Relaxed crystal structures

ScNiAs (F-43m), relaxed in HSE06:
{"group": "F-43m", "cell": {"a": 5.788}, "sites": [["Sc", "4a", 0, 0, 0], ["Ni", "4c", 0.25, 0.25, 0.25], ["As", "4b", 0.5, 0.5, 0.5]]}

Sc2ZnC2 (I4/mmm), relaxed in HSE06:
{"group": "I4/mmm", "cell": {"a": 3.321, "c": 12.579}, "sites": [["Sc", "4e", 0, 0, 0.3333], ["Zn", "2a", 0, 0, 0], ["C", "4e", 0, 0, 0.1539]]}

ScCuSn (F-43m), relaxed in HSE06:
{"group": "F-43m", "cell": {"a": 6.212}, "sites": [["Sc", "4a", 0, 0, 0], ["Cu", "4c", 0.25, 0.25, 0.25], ["Sn", "4b", 0.5, 0.5, 0.5]]}

ScRhTe (F-43m), relaxed in HSE06:
{"group": "F-43m", "cell": {"a": 6.253}, "sites": [["Sc", "4a", 0, 0, 0], ["Rh", "4c", 0.25, 0.25, 0.25], ["Te", "4b", 0.5, 0.5, 0.5]]}

ScNiSb (F-43m), relaxed in HSE06:
{"group": "F-43m", "cell": {"a": 6.067}, "sites": [["Sc", "4a", 0, 0, 0], ["Ni", "4c", 0.25, 0.25, 0.25], ["Sb", "4b", 0.5, 0.5, 0.5]]}

Sc2Ni2SnTe (P-4m2), relaxed in HSE06:
{"group": "P-4m2", "cell": {"a": 4.304, "c": 6.073}, "sites": [["Sc", "1b", 0.5, 0.5, 0], ["Sc", "1d", 0, 0, 0.5], ["Ni", "2g", 0, 0.5, 0.2587], ["Sn", "1a", 0, 0, 0], ["Te", "1c", 0.5, 0.5, 0.5]]}

Sc2RuGe (F-43m), relaxed in HSE06:
{"group": "F-43m", "cell": {"a": 6.393}, "sites": [["Sc", "4a", 0, 0, 0], ["Sc", "4c", 0.25, 0.25, 0.25], ["Ru", "4b", 0.5, 0.5, 0.5], ["Ge", "4d", 0.75, 0.75, 0.75]]}
